Relaxed structures: amorphous SiO2/HfO2 with an oxide layer of 50% Be and 50% Nd

Each slab has the added oxide between SiO2 below and HfO2 above. Learned potentials melted, quenched and relaxed it. DFT then relaxed only its middle, for up to 12 steps.

A slab (Be4Hf24Nd4O106Si24), relaxed in r2SCAN:
162
Lattice="10.5 0 0 0 10.5 0 0 0 29" pbc="T T F"
O 4.412 6.795 5.499
O 7.144 5.593 5.6
O 6.762 8.245 5.639
O 9.366 8.758 5.647
O 7.743 0.365 5.833
O 1.712 7.989 5.829
O 1.966 5.513 6.035
Si 6.051 6.814 6.014
O 9.973 4.476 6.082
Si 2.872 6.86 6.22
Si 7.913 9.271 6.228
O 7.751 3.126 6.378
Si 8.308 4.665 6.404
O 5.55 1.588 6.509
Si 0.274 8.526 6.467
Si 7.18 1.645 6.708
Si 0.908 4.649 6.941
O 0.64 10.018 6.958
O 3.124 0.401 7.06
O 1.903 3.441 7.464
Si 4.538 0.977 7.627
O 5.881 6.712 7.626
O 10.245 7.582 7.667
O 8.402 5.485 7.801
O 3.268 7.054 7.798
Si 1.796 0.036 7.929
O 7.734 9.245 7.877
O 4.245 4.676 8.002
O 7.498 1.3 8.286
O 0.429 5.288 8.373
Si 4.544 6.226 8.384
Si 3.195 3.532 8.476
Si 9.655 6.299 8.452
O 5.365 10.351 8.477
O 4.045 2.17 8.585
O 1.057 1.199 8.824
Si 6.973 10.341 8.835
O 2.264 9.379 8.975
O 2.633 4.104 9.895
O 9.14 6.651 9.933
O 4.773 6.453 9.98
O 7.219 10.137 10.39
Si 1.142 1.178 10.463
Si 1.992 8.926 10.515
O 0.801 7.829 10.624
Be 4.697 7.803 10.824
O 2.521 1.853 11.035
O 10.386 2.062 10.984
O 3.372 8.462 11.146
O 1.207 10.224 11.14
Si 9.848 7.436 11.169
Si 2.586 3.433 11.347
O 6.069 8.04 11.58
O 8.779 8.537 11.707
Si 7.248 9.144 11.69
Nd 5.727 5.18 12.098
O 3.669 4.051 12.343
Si 10.373 2.808 12.437
O 6.458 3.232 12.411
O 1.284 3.694 12.379
O 10.11 6.44 12.406
O 9.207 3.965 12.512
O 7.09 10.03 13.056
Si 9.214 5.415 13.25
O 7.686 5.92 13.364
O 9.952 1.791 13.581
Be 2.584 3.916 13.625
Nd 7.649 1.933 13.694
O 3.59 10.205 13.801
O 2.628 2.46 14.201
O 1 9.09 14.234
O 5.426 6.517 14.326
O 2.504 5.249 14.371
Be 6.955 6.623 14.522
Si 3.355 1.166 14.63
O 9.838 5.3 14.716
Si 2.464 9.333 14.732
Nd 5.836 9.35 14.944
O 4.934 1.475 15.085
Hf 3.838 5.94 15.446
O 3.229 8.062 15.411
Nd 9.589 9.176 15.435
O 6.92 3.377 15.501
O 7.509 7.755 15.452
O 2.457 0.266 15.727
O 7.582 0.272 15.69
Si 5.455 2.841 15.907
O 4.405 4.03 15.915
Si 9.997 5.72 16.264
O 0.151 7.192 16.465
O 8.459 5.69 16.899
O 0.429 4.662 16.965
O 5.84 2.244 17.411
O 2.933 5.853 17.357
O 5.933 9.214 17.388
O 0.612 9.495 17.367
O 0.716 2.103 17.546
O 3.22 2.192 17.535
O 5.959 5.832 17.476
O 8.377 2.34 17.64
O 8.489 9.158 17.589
Hf 7.355 7.43 17.742
Hf 1.949 7.683 17.747
O 3.14 9.279 17.695
Hf 7.406 0.488 17.762
Hf 1.991 3.825 17.831
Hf 7.412 4.083 17.772
Hf 2.053 0.532 17.908
Hf 9.909 2.361 19.029
Hf 4.644 5.784 19.041
Hf 4.668 9.243 19.04
Hf 4.615 2.248 19.082
Hf 9.937 9.201 19.057
O 8.864 0.498 19.195
O 3.597 4.064 19.185
O 8.863 4.328 19.184
O 8.829 7.163 19.151
O 3.572 7.456 19.211
O 3.567 0.522 19.372
O 6.096 0.518 19.404
O 6.142 3.983 19.422
O 0.925 7.72 19.415
O 0.832 0.418 19.536
O 0.966 3.781 19.512
O 6.122 7.541 19.452
Be 9.254 5.759 19.761
O 4.934 2.25 21.149
O 10.188 2.248 21.125
O 4.933 5.749 21.148
O 10.187 5.747 21.125
O 4.933 9.248 21.148
O 10.186 9.248 21.125
O 2.216 2.242 21.334
O 7.461 2.251 21.332
O 2.215 5.744 21.331
O 7.46 5.748 21.333
O 2.216 9.244 21.334
O 7.458 9.249 21.335
Hf 1.101 0.493 21.613
Hf 6.346 0.5 21.63
Hf 1.101 3.993 21.61
Hf 6.346 3.999 21.631
Hf 1.101 7.494 21.61
Hf 6.346 7.498 21.63
Hf 3.681 2.242 22.732
Hf 8.938 2.248 22.712
Hf 3.68 5.743 22.73
Hf 8.938 5.747 22.712
Hf 3.681 9.243 22.732
Hf 8.937 9.247 22.712
O 4.976 0.497 23.104
O 7.79 0.501 23.147
O 10.229 0.498 23.08
O 2.533 3.993 23.148
O 4.976 3.997 23.106
O 7.792 4 23.148
O 10.232 3.995 23.081
O 2.533 7.492 23.148
O 4.976 7.494 23.105
O 7.791 7.498 23.147
O 10.23 7.498 23.079
O 2.533 0.493 23.153

A slab (Be4Hf24Nd4O106Si24), relaxed in r2SCAN:
162
Lattice="10.5 0 0 0 10.5 0 0 0 28" pbc="T T F"
O 4.008 6.889 5.013
O 1.86 5.415 5.139
O 0.987 2.714 5.151
O 1.375 8.033 5.197
O 0.278 0.039 5.344
O 5.607 4.732 5.383
O 6.736 7.254 5.398
Si 2.464 6.873 5.61
O 9.162 8.438 5.551
O 5.872 1.86 5.734
Si 5.41 6.345 5.707
Si 0.933 4.253 5.773
O 9.908 4.815 5.878
Si 0.179 8.973 5.85
Si 1.073 1.298 6.003
O 6.916 9.828 5.997
O 2.594 0.757 6.224
Si 6.163 3.413 6.201
O 7.766 3.491 6.219
Si 7.649 8.38 6.189
Si 6.219 0.589 6.731
Si 8.824 4.387 7.019
O 2.664 7.051 7.23
O 1.383 4.031 7.302
O 5.21 6.527 7.306
O 4.829 0.07 7.427
O 0.377 8.959 7.449
O 0.527 1.597 7.533
Si 3.307 0.58 7.679
O 5.564 3.476 7.701
O 8.032 5.595 7.699
O 7.292 1.156 7.843
O 7.77 8.082 7.799
Si 3.836 6.4 8.157
O 3.392 2.081 8.301
Si 0.557 3.048 8.281
O 9.531 3.603 8.259
O 3.46 4.846 8.28
Si 4.21 3.451 8.565
O 2.446 10.055 8.641
Si 7.973 6.797 8.755
Si 0.996 9.385 8.88
Si 7.508 1.172 9.47
O 9.325 6.92 9.567
O 6.712 6.509 9.74
O 4.058 6.869 9.689
O 0.093 10.452 9.683
O 0.878 2.587 9.808
O 1.174 8.087 9.792
O 8.865 1.867 10.014
O 6.182 1.851 10.079
O 4.387 3.624 10.212
O 7.61 10.225 10.175
Si 10.375 1.391 10.365
O 0.977 5.613 10.483
Si 0.163 6.982 10.488
Si 5.48 7.19 10.507
O 5.545 8.787 10.454
Si 5.516 2.842 11.174
Si 6.798 9.421 11.301
Nd 2.941 5.471 11.519
O 6.555 3.851 11.795
O 0.171 1.198 11.945
O 7.704 8.283 11.934
O 5.166 6.695 12.012
O 10.288 7.514 11.956
O 4.702 1.97 12.29
Be 9.086 8.172 12.533
O 6.018 10.12 12.539
Be 5.016 0.659 12.97
O 9.623 3.271 13.186
O 3.974 4.367 13.171
Si 9.969 1.746 13.297
O 1.079 5.114 13.342
Be 10.033 4.692 13.398
O 2.879 7.064 13.539
Nd 6.174 5.037 13.603
O 8.734 0.817 13.765
Nd 4.677 8.527 13.888
O 8.827 5.617 13.973
O 9.168 8.615 14.083
O 4.119 0.303 14.166
Si 1.949 6.044 14.344
Nd 3.506 2.598 14.375
O 0.586 1.478 14.564
O 5.835 6.999 15.108
O 5.583 3.341 15.247
Hf 9.354 6.957 15.225
Hf 8.53 10.09 15.279
O 0.871 6.808 15.36
O 2.622 5.092 15.524
O 6.572 10.117 15.504
Si 0.145 2.073 16.026
O 0.338 3.632 15.954
O 7.985 7.906 16.423
O 9.124 1.584 16.462
O 4.284 8.751 16.825
O 4.037 1.766 16.894
Hf 1.115 5.195 16.877
O 9.632 5.713 16.885
O 9.861 9.507 16.853
Hf 5.444 0.041 17.088
Hf 5.949 7.353 17.059
O 1.027 1.432 17.243
Hf 5.664 3.336 17.184
O 5.136 5.355 17.263
O 6.621 1.526 17.83
O 7.493 3.835 17.818
Be 0.311 10.451 17.814
O 2.185 6.732 18.018
O 2.167 3.913 18.1
O 6.637 9.266 18.091
Hf 2.792 1.654 18.448
Hf 8.508 2.003 18.416
Hf 8.579 8.648 18.351
Hf 8.612 5.366 18.541
O 7.246 6.764 18.511
Hf 3.051 8.605 18.482
O 1.734 10.099 18.476
Hf 3.617 5.317 18.577
O 4.212 0.071 18.898
O 9.541 0.17 18.932
O 4.497 3.428 18.977
O 9.711 3.539 18.99
O 9.762 7.129 19.033
O 4.52 7.178 19.013
O 3.243 1.803 20.625
O 8.493 1.806 20.614
O 3.243 5.302 20.625
O 8.497 5.308 20.611
O 3.239 8.81 20.626
O 8.493 8.817 20.611
O 0.525 1.807 20.817
O 5.771 1.804 20.819
O 0.525 5.305 20.813
O 5.771 5.307 20.811
O 0.522 8.809 20.818
O 5.769 8.807 20.812
Hf 4.654 0.056 21.108
Hf 9.909 0.059 21.099
Hf 4.658 3.555 21.105
Hf 9.91 3.555 21.096
Hf 4.657 7.056 21.106
Hf 9.912 7.056 21.094
Hf 1.995 1.804 22.211
Hf 7.248 1.805 22.202
Hf 1.994 5.302 22.209
Hf 7.247 5.307 22.196
Hf 1.993 8.806 22.212
Hf 7.246 8.808 22.197
O 0.847 0.057 22.632
O 3.29 0.055 22.587
O 6.101 0.054 22.63
O 8.542 0.059 22.574
O 0.847 3.556 22.632
O 3.291 3.552 22.581
O 6.102 3.56 22.627
O 8.542 3.558 22.567
O 0.849 7.054 22.627
O 3.292 7.055 22.582
O 6.103 7.058 22.625
O 8.544 7.059 22.564

A slab (Be4Hf24Nd4O106Si24), relaxed in r2SCAN:
162
Lattice="10.5 0 0 0 10.5 0 0 0 29" pbc="T T F"
O 7.545 0.778 5.439
O 10.329 0.141 5.556
O 1.851 8.677 5.667
O 4.796 1.503 5.783
O 2.276 0.732 5.933
O 2.401 5.958 5.885
O 6.737 3.185 5.952
Si 8.825 0.057 6.168
Si 6.364 1.635 6.197
O 4.416 7.71 6.169
O 8.548 8.969 6.163
Si 2.773 7.508 6.321
Si 1.202 10.078 6.261
O 2.776 3.269 6.443
O 6.147 5.694 6.363
Si 3.366 1.736 6.55
O 0.393 4.509 6.899
Si 2.027 4.667 6.853
Si 6.69 4.343 7.064
O 9.346 6.672 7.104
Si 5.548 6.995 7.125
Si 8.456 7.984 7.429
O 8.212 4.478 7.607
O 6.854 7.806 7.637
O 8.913 0.657 7.7
Si 9.656 5.201 7.715
O 6.475 1.238 7.779
O 2.497 7.604 7.92
O 0.888 9.844 7.851
O 3.584 1.217 8.066
O 5.593 3.934 8.206
O 2.55 5.073 8.341
O 4.798 6.534 8.485
O 9.142 8.653 8.733
Si 7.773 1.135 8.762
Si 3.217 6.475 8.831
Si 0.05 9.358 9.153
O 10.115 5.268 9.262
O 7.731 2.647 9.379
Si 6.212 3.269 9.611
Si 3.89 1.218 9.663
O 0.816 8.121 9.78
O 7.512 0.153 9.982
O 5.239 2.045 10.036
O 2.679 2.006 10.366
O 2.852 6.667 10.368
O 10.421 10.479 10.361
O 3.981 10.3 10.475
O 1.19 3.907 10.841
Si 10.454 4.902 10.787
O 6.322 4.298 10.858
Si 1.538 7.376 10.986
O 3.817 4.339 11.212
Si 2.578 3.307 11.308
O 0.429 6.265 11.52
Si 7.36 0.432 11.576
O 9.234 4.202 11.6
Si 10.045 0.185 11.943
Si 4.512 9.768 11.944
O 7.586 1.987 12.023
Si 5.218 4.552 12.036
O 4.504 8.175 12.016
O 1.901 8.401 12.114
O 6.027 10.315 12.117
O 8.574 10.09 12.221
O 10.118 1.789 12.334
Si 8.875 2.889 12.523
O 5.478 5.992 12.698
O 2.599 2.834 12.861
O 0.392 10.001 13.124
Be 0.882 8.52 13.204
O 5.189 3.512 13.304
Si 4.469 7.149 13.31
O 3.915 10.373 13.339
O 3.091 6.435 13.736
Be 3.764 3.24 13.83
Nd 1.947 0.916 14.004
O 8.559 3.494 13.974
Be 1.598 6.319 14.124
O 0.487 7.398 14.069
Nd 9.13 5.975 14.485
O 5.121 8.024 14.529
O 0.899 4.965 14.602
O 3.358 2.999 15.254
Hf 4.846 9.843 15.317
Nd 6.627 3.198 15.388
O 0.542 1.938 15.503
O 7.006 5.511 15.586
O 3.092 0.073 15.783
O 6.094 0.804 15.77
Hf 1.544 3.566 15.797
O 9.428 6.906 16.385
O 7.963 2.184 17.3
O 5.561 4.019 17.318
O 0.829 4.335 17.445
O 4.879 9.526 17.42
Nd 10.108 0.787 17.504
Hf 6.514 5.807 17.515
O 1.375 9.681 17.647
O 8.175 9.985 17.592
Hf 3.062 0.37 17.819
O 8.391 4.91 17.824
Hf 6.553 0.759 17.92
Hf 10.203 6.031 17.909
O 1.893 1.978 18.005
O 4.602 6.573 17.983
O 1.651 6.716 18.051
O 4.609 1.634 18.212
Be 3.124 6.287 18.646
O 6.874 7.49 18.721
Hf 4.998 3.407 19.146
Hf 8.294 3.387 19.12
Hf 4.926 8.312 19.144
O 10.003 2.291 19.185
Hf 1.194 3.433 19.227
O 9.949 7.519 19.203
Hf 1.38 8.438 19.211
Hf 8.375 8.819 19.2
O 3.117 4.517 19.435
O 6.676 2.172 19.459
O 6.527 4.756 19.609
O 3.155 9.938 19.595
O 6.525 9.921 19.614
O 10.087 9.99 19.639
O 10.163 4.771 19.694
O 3.173 7.439 19.744
O 1.353 3.557 21.292
O 4.854 3.557 21.289
O 8.356 3.559 21.287
O 1.346 8.808 21.284
O 4.855 8.807 21.284
O 8.365 8.809 21.284
O 1.353 0.836 21.479
O 4.854 0.832 21.48
O 8.356 0.835 21.476
O 1.351 6.083 21.48
O 4.853 6.082 21.481
O 8.354 6.085 21.476
Hf 3.1 4.968 21.774
Hf 6.604 4.969 21.771
Hf 10.101 4.966 21.772
Hf 3.101 10.221 21.768
Hf 6.607 10.22 21.766
Hf 10.104 10.216 21.77
Hf 1.353 2.301 22.874
Hf 4.854 2.304 22.871
Hf 8.356 2.302 22.869
Hf 1.35 7.555 22.869
Hf 4.853 7.554 22.868
Hf 8.355 7.554 22.867
O 3.104 3.597 23.247
O 6.605 3.596 23.242
O 10.1 3.594 23.246
O 3.1 8.848 23.236
O 6.606 8.847 23.236
O 10.104 8.846 23.247
O 3.103 1.155 23.295
O 6.605 1.155 23.294
O 10.104 1.151 23.297
O 3.102 6.408 23.296
O 6.604 6.407 23.295
O 10.101 6.403 23.296

A slab (Be4Hf24Nd4O106Si24), relaxed in r2SCAN:
162
Lattice="10.5 0 0 0 10.5 0 0 0 28" pbc="T T F"
O 6.318 6.711 5.139
O 3.939 5.173 5.162
O 8.316 8.392 5.317
O 1.421 1.264 5.393
O 9.181 1.003 5.459
O 1.202 4.577 5.457
O 3.978 0.631 5.594
O 5.67 9.144 5.626
O 0.269 9.429 5.594
O 8.992 4.563 5.655
O 10.44 6.802 5.665
O 6.534 1.057 5.818
Si 5.37 5.598 5.831
Si 6.825 8.054 5.9
Si 0.126 0.5 5.976
O 6.305 4.277 5.987
Si 2.709 4.539 6.05
Si 9.786 8.22 6.024
Si 10.389 5.257 6.138
Si 5.329 0.082 6.268
Si 2.78 1.459 6.262
O 3.137 3.019 6.347
Si 7.97 1.132 6.54
Si 7.769 4.099 6.645
O 8.038 2.604 7.176
O 4.993 6.322 7.231
O 2.613 5.385 7.434
O 7.034 8.044 7.529
O 0.086 0.824 7.589
O 9.595 8.329 7.639
O 8.042 10.459 7.652
O 2.591 0.856 7.763
O 10.423 5.112 7.772
O 5.168 0.045 7.891
O 7.86 4.992 7.995
Si 8.206 8.943 8.218
Si 3.793 6.082 8.274
Si 1.27 0.757 8.69
O 3.181 7.511 8.719
Si 9.235 4.966 8.864
O 4.961 2.574 9.2
O 1.426 9.664 9.183
Si 5.02 0.921 9.279
O 4.37 5.162 9.472
Si 2.059 8.241 9.675
O 1.092 1.828 9.818
O 9.165 3.6 9.834
O 8.255 8.874 9.832
O 3.715 0.449 10.102
O 0.925 7.186 10.069
Si 5.032 3.877 10.177
O 8.781 5.873 10.177
O 6.25 0.629 10.304
O 6.577 4.176 10.644
Si 8.143 4.424 10.866
Be 0.785 2.62 11.039
O 2.979 8.555 11.012
Si 8.691 9.081 11.398
Si 3.413 10.044 11.411
O 10.077 9.97 11.423
O 1.447 3.97 11.469
O 4.195 3.727 11.585
Nd 0.116 6.259 11.844
Si 6.219 0.315 11.912
O 2.162 0.21 12.176
O 7.471 9.837 12.16
O 0.213 1.909 12.313
Si 2.793 4.13 12.347
O 8.977 7.785 12.31
O 4.795 10.039 12.278
Si 0.548 0.318 12.389
O 8.682 4.47 12.361
O 2.691 5.73 12.753
O 6.287 1.605 12.859
O 2.91 3.24 13.719
Be 8.083 4.172 13.748
O 1.055 7.596 13.678
O 0.349 10.494 13.961
O 6.622 4.562 14.078
Si 2.003 6.353 14.131
Nd 5.215 2.781 14.343
O 0.886 5.189 14.517
Nd 0.661 2.528 14.61
O 9.114 3.87 14.868
Nd 6.718 6.683 14.858
Hf 10.197 8.741 14.892
O 8.989 6.687 15.091
O 3.223 6.788 15.066
O 8.427 9.62 15.109
Be 9.952 5.299 15.216
O 7.337 1.825 16.468
O 1.914 2.415 16.524
O 0.16 9.995 16.479
O 4.694 2.156 16.594
O 0.256 7.627 16.578
O 5.602 7.89 16.583
O 9.876 1.887 16.663
O 4.825 5.067 16.739
O 7.484 5.311 16.747
Hf 8.631 0.124 16.814
O 10.079 4.995 16.836
Hf 8.569 3.425 16.988
Hf 3.768 6.942 16.983
Hf 3.372 3.571 17.342
Hf 8.929 6.772 17.303
O 8.267 8.621 17.434
O 2.403 5.473 17.462
O 2.706 8.468 17.743
Hf 5.954 1.699 18.144
Hf 0.708 8.926 18.139
Hf 0.796 1.693 18.239
O 7.101 0.037 18.262
Be 3.268 9.837 18.289
Hf 6.123 5.178 18.379
Hf 6.387 8.587 18.394
O 2 0.133 18.488
O 7.162 3.384 18.468
Hf 0.785 4.973 18.474
O 4.672 10.259 18.709
O 9.908 0.022 18.772
O 1.975 3.327 18.83
O 9.887 3.393 18.764
O 7.369 6.777 18.771
O 4.766 6.857 18.829
O 4.687 3.422 18.864
O 10.268 6.859 18.861
O 0.65 1.649 20.477
O 5.9 1.649 20.479
O 0.65 5.158 20.475
O 5.901 5.154 20.479
O 0.652 8.656 20.476
O 5.901 8.655 20.478
O 3.373 1.659 20.672
O 8.622 1.66 20.672
O 3.373 5.158 20.673
O 8.622 5.158 20.671
O 3.373 8.657 20.672
O 8.624 8.657 20.672
Hf 4.487 3.409 20.965
Hf 9.736 3.41 20.961
Hf 4.488 6.909 20.962
Hf 9.739 6.908 20.959
Hf 4.489 10.408 20.962
Hf 9.739 10.408 20.96
Hf 1.902 1.655 22.061
Hf 7.153 1.656 22.063
Hf 1.902 5.157 22.061
Hf 7.153 5.157 22.063
Hf 1.902 8.656 22.061
Hf 7.154 8.656 22.062
O 0.61 3.409 22.431
O 5.86 3.407 22.436
O 0.609 6.909 22.433
O 5.86 6.911 22.434
O 0.609 10.408 22.433
O 5.86 10.409 22.434
O 3.05 3.407 22.489
O 8.301 3.409 22.488
O 3.05 6.907 22.486
O 8.302 6.906 22.487
O 3.05 10.407 22.485
O 8.301 10.407 22.485

A slab (Be4Hf24Nd4O106Si24), relaxed in r2SCAN:
162
Lattice="10.5 0 0 0 10.5 0 0 0 29" pbc="T T F"
O 1.486 5.811 5.464
O 2.027 2.975 5.72
O 1.448 0.438 5.758
O 0.643 8.482 5.82
O 9.312 0.175 6.138
O 3.98 1.221 6.135
O 10.128 4.132 6.217
Si 1.259 4.335 6.177
O 6.756 0.891 6.301
Si 1.515 7.2 6.373
O 5.111 9.277 6.381
Si 0.287 9.986 6.38
Si 2.407 1.551 6.454
O 3.102 7.544 6.587
Si 5.26 0.381 6.706
Si 8.188 0.898 7.113
Si 4.492 8.036 7.265
O 8.543 2.497 7.439
O 7.865 5.227 7.393
Si 9.067 4.085 7.472
O 5.612 6.841 7.46
O 1.867 4.511 7.68
O 0.76 6.857 7.779
O 0.387 9.993 8.003
O 2.063 1.444 8.084
O 5.217 0.581 8.306
Si 6.961 6.324 8.259
O 8.077 10.421 8.458
Si 0.943 5.465 8.6
O 10.018 4.666 8.723
O 7.754 7.709 8.692
O 4.125 8.691 8.722
Si 0.948 0.635 9.004
Si 7.832 9.161 9.417
Si 4.861 9.972 9.415
O 10.227 1.625 9.528
O 6.497 5.398 9.503
O 1.668 5.797 10.009
O 6.324 9.434 10.052
O 8.187 3.313 10.161
O 1.692 0.319 10.33
O 9.127 9.103 10.398
Si 9.451 2.429 10.737
Si 7.068 4.391 10.657
O 3.946 9.897 10.78
O 3.394 4.286 11.233
O 1.272 8.517 11.167
Si 2.376 9.727 11.239
O 5.869 3.547 11.295
Si 2.564 5.685 11.395
O 10.462 3.446 11.476
Si 10.167 8.574 11.538
O 7.662 5.462 11.71
O 8.776 1.347 11.769
O 3.506 6.902 11.899
O 9.689 7.139 12.019
O 4.056 1.855 12.094
Si 4.462 3.441 12.098
O 1.479 5.409 12.619
O 10.144 9.781 12.692
O 2.356 10.361 12.747
Si 8.659 6.126 12.804
Nd 5.574 8.064 12.769
O 7.535 9.597 12.846
Si 8.698 0.181 12.893
Si 0.397 4.17 12.902
Si 3.722 0.769 13.242
O 9.56 4.959 13.462
O 4.748 10.067 13.458
O 4.604 3.983 13.597
Be 1.053 9.849 13.744
O 7.712 6.987 13.773
O 1.022 3.114 13.872
O 8.826 0.801 14.401
O 1.183 8.439 14.411
O 4.941 6.892 14.628
O 3.558 1.435 14.682
Nd 2.436 6.669 14.82
O 0.948 0.41 14.87
Be 5.239 3.608 14.894
Be 10.047 0.449 15.495
O 5.997 2.403 15.526
Nd 8.031 8.44 15.553
O 6.56 10.239 15.705
O 0.997 5.211 15.85
O 3.457 9.021 15.85
Hf 4.561 0.136 15.95
Nd 1.363 2.711 16.002
Hf 7.742 1.44 16.077
O 5.471 4.682 16.088
Si 5.262 6.341 16.128
Hf 1.491 9.454 16.322
O 9.836 9.595 16.326
O 9.862 1.528 16.64
O 8.016 3.525 16.634
Be 6.446 3.521 16.66
O 6.504 7.118 16.776
O 2.658 0.737 16.891
O 3.902 6.515 16.981
O 1.506 7.505 17.107
O 8.95 7.054 17.23
Hf 0.123 5.972 17.448
O 7.814 0.488 17.812
O 2.866 3.715 17.831
O 4.922 0.236 18.021
O 10.373 3.948 17.983
O 6.272 2.826 18.154
O 1.107 9.825 18.328
Hf 9.864 0.354 18.589
Hf 8.216 3.781 18.623
Hf 7.494 6.969 18.698
Hf 2.887 7.124 18.659
Hf 2.828 0.406 18.84
Hf 4.709 3.859 18.837
O 6.538 5.205 18.76
O 6.325 8.547 19.045
O 1.149 1.736 19.056
O 1.365 5.827 19.059
Hf 1.397 3.689 19.248
Hf 6.505 10.396 19.188
O 8.951 5.58 19.377
O 3.381 8.971 19.383
O 8.847 9.308 19.425
O 3.816 2.127 19.525
O 8.899 2.08 19.459
O 3.901 5.592 19.488
O 5.172 0.3 21.047
O 10.419 0.31 21.035
O 5.176 3.803 21.044
O 10.421 3.807 21.038
O 5.176 7.295 21.05
O 10.424 7.304 21.039
O 2.646 0.295 21.231
O 7.892 0.31 21.239
O 2.646 3.795 21.233
O 7.894 3.812 21.244
O 2.65 7.294 21.238
O 7.894 7.307 21.242
Hf 3.762 2.047 21.524
Hf 9.008 2.059 21.523
Hf 3.764 5.543 21.528
Hf 9.009 5.559 21.528
Hf 3.762 9.046 21.529
Hf 9.007 9.059 21.522
Hf 1.172 0.298 22.619
Hf 6.424 0.305 22.632
Hf 1.173 3.795 22.622
Hf 6.423 3.805 22.634
Hf 1.174 7.296 22.623
Hf 6.425 7.303 22.637
O 2.321 2.044 23.046
O 5.129 2.055 23.001
O 10.38 2.055 22.995
O 2.319 5.543 23.047
O 5.126 5.547 23.01
O 10.378 5.553 23.001
O 2.317 9.045 23.046
O 5.126 9.052 23.008
O 10.376 9.059 22.993
O 7.572 2.056 23.054
O 7.572 5.559 23.06
O 7.569 9.056 23.052

A slab (Be4Hf24Nd4O106Si24), relaxed in r2SCAN:
162
Lattice="10.5 0 0 0 10.5 0 0 0 29" pbc="T T F"
O 3.78 10.468 5.409
O 1.109 0.936 5.487
O 9.047 0.356 5.698
O 6.567 9.819 5.667
O 8.426 7.992 5.826
Si 2.573 0.771 6.168
Si 8.095 9.594 6.199
Si 10.237 1.318 6.322
O 10.096 2.97 6.332
O 6.473 6.124 6.324
Si 5.128 10.182 6.333
O 3.135 2.263 6.507
O 8.878 5.301 6.571
Si 7.968 6.648 6.681
O 5.051 3.951 6.852
O 5.435 1.147 7.014
O 4.681 8.892 7.218
Si 4.541 2.48 7.303
Si 9.962 4.317 7.295
Si 5.628 5.337 7.475
O 0.673 5.413 7.574
O 2.347 10.496 7.604
O 8.275 9.634 7.812
O 10.433 0.871 7.877
O 2.32 7.533 7.993
O 4.578 6.407 8.083
Si 3.906 7.888 8.232
O 7.896 7.128 8.251
Si 0.96 6.769 8.468
O 10.276 7.886 8.456
Si 1.273 0.52 8.708
O 9.624 3.639 8.742
O 6.603 4.826 8.674
Si 8.754 8.41 8.764
O 4.354 2.448 8.909
O 1.863 1.878 9.345
O 4.328 8.467 9.696
Nd 7.282 0.661 9.932
O 1.067 9.989 9.92
Si 3.181 2.51 10.048
O 1.098 6.325 10.005
Si 6.796 5.247 10.248
O 8.302 8.94 10.172
Si 9.234 3.716 10.315
O 8.407 5.132 10.471
O 2.65 3.939 10.586
O 6.104 6.707 10.561
O 8.421 2.384 10.689
Si 4.718 7.531 11.011
O 0.043 3.745 11.231
O 3.411 6.626 11.197
O 3.758 1.69 11.315
O 6.157 4.183 11.297
Si 1.81 6.745 11.405
Si 0.9 9.787 11.573
Si 1.52 4.017 11.791
O 1.317 8.212 11.846
O 6.995 0.109 11.86
O 9.942 10.212 12.012
O 5.099 8.295 12.347
O 2.039 0.133 12.383
O 1.499 5.513 12.422
Nd 7.551 8.318 12.361
Si 2.864 1.494 12.698
O 1.869 2.807 12.807
Si 6.529 4.446 12.894
O 7.336 5.846 12.996
Nd 8.521 1.051 13.321
O 9.239 7.357 13.522
O 7.441 3.29 13.588
O 5.095 4.607 13.615
Be 8.566 6.049 13.932
O 3.706 1.442 14.053
O 6.794 9.415 14.332
Be 9.856 8.287 14.549
Nd 4.642 8.783 14.729
O 9.369 9.738 14.754
O 9.796 2.365 14.894
Si 4.839 4.955 15.188
O 8.752 5.279 15.265
O 1.456 0.706 15.516
O 5.063 6.548 15.474
O 2.49 8.434 15.508
O 7.428 1.352 15.6
O 3.497 4.136 15.569
Hf 8 3.37 15.664
O 0.042 7.414 15.675
Hf 3.038 2.171 15.897
Si 0.182 1.606 16.029
Hf 7.815 9.79 16.028
O 6.036 4.162 16.072
Be 9.171 6.58 16.24
Be 2.248 9.964 16.265
O 7.973 7.683 16.388
O 3.712 0.258 16.533
Si 1.402 7.703 16.506
O 1.155 2.796 16.724
O 5.713 9.137 16.878
O 9.752 0.694 17.008
O 1.243 9.127 17.344
O 9.137 3.205 17.407
O 1.779 6.385 17.42
Hf 6.284 7.276 17.52
O 4.093 2.508 17.671
O 9.655 6.073 17.652
Hf 5.38 0.676 17.909
Hf 0.24 4.434 17.948
O 7.388 0.005 18.028
Hf 5.666 4.11 18.204
O 4.61 6.193 18.184
O 6.675 2.384 18.265
O 7.176 5.341 18.281
Hf 8.645 1.445 18.504
O 1.988 4.197 19
O 2.034 0.802 19.125
O 7.207 7.737 19.135
Hf 2.915 6.137 19.192
Hf 8.691 6.428 19.386
Hf 1.082 9.515 19.352
Hf 3.002 2.426 19.549
O 2.532 8.009 19.541
O 9.955 0.624 19.718
O 4.66 0.919 19.678
O 9.845 4.543 19.696
O 10.101 7.906 19.727
O 4.457 4.167 19.788
O 1.071 2.582 21.375
O 6.324 2.582 21.38
O 1.074 6.078 21.373
O 6.323 6.084 21.381
O 1.073 9.579 21.375
O 6.327 9.579 21.379
O 3.799 2.585 21.577
O 9.044 2.583 21.568
O 3.797 6.086 21.575
O 9.046 6.086 21.568
O 3.796 9.586 21.577
O 9.048 9.583 21.569
Hf 4.912 0.835 21.868
Hf 10.162 0.835 21.857
Hf 4.913 4.336 21.865
Hf 10.161 4.334 21.855
Hf 4.91 7.837 21.867
Hf 10.163 7.834 21.855
Hf 2.325 2.583 22.961
Hf 7.578 2.582 22.962
Hf 2.325 6.082 22.961
Hf 7.58 6.084 22.962
Hf 2.323 9.583 22.962
Hf 7.58 9.581 22.962
O 1.032 0.833 23.33
O 6.286 0.833 23.337
O 1.031 4.334 23.329
O 6.285 4.336 23.338
O 1.031 7.834 23.33
O 6.285 7.838 23.337
O 3.472 0.835 23.392
O 8.727 0.833 23.384
O 3.473 4.334 23.389
O 8.726 4.334 23.381
O 3.471 7.834 23.39
O 8.728 7.832 23.386
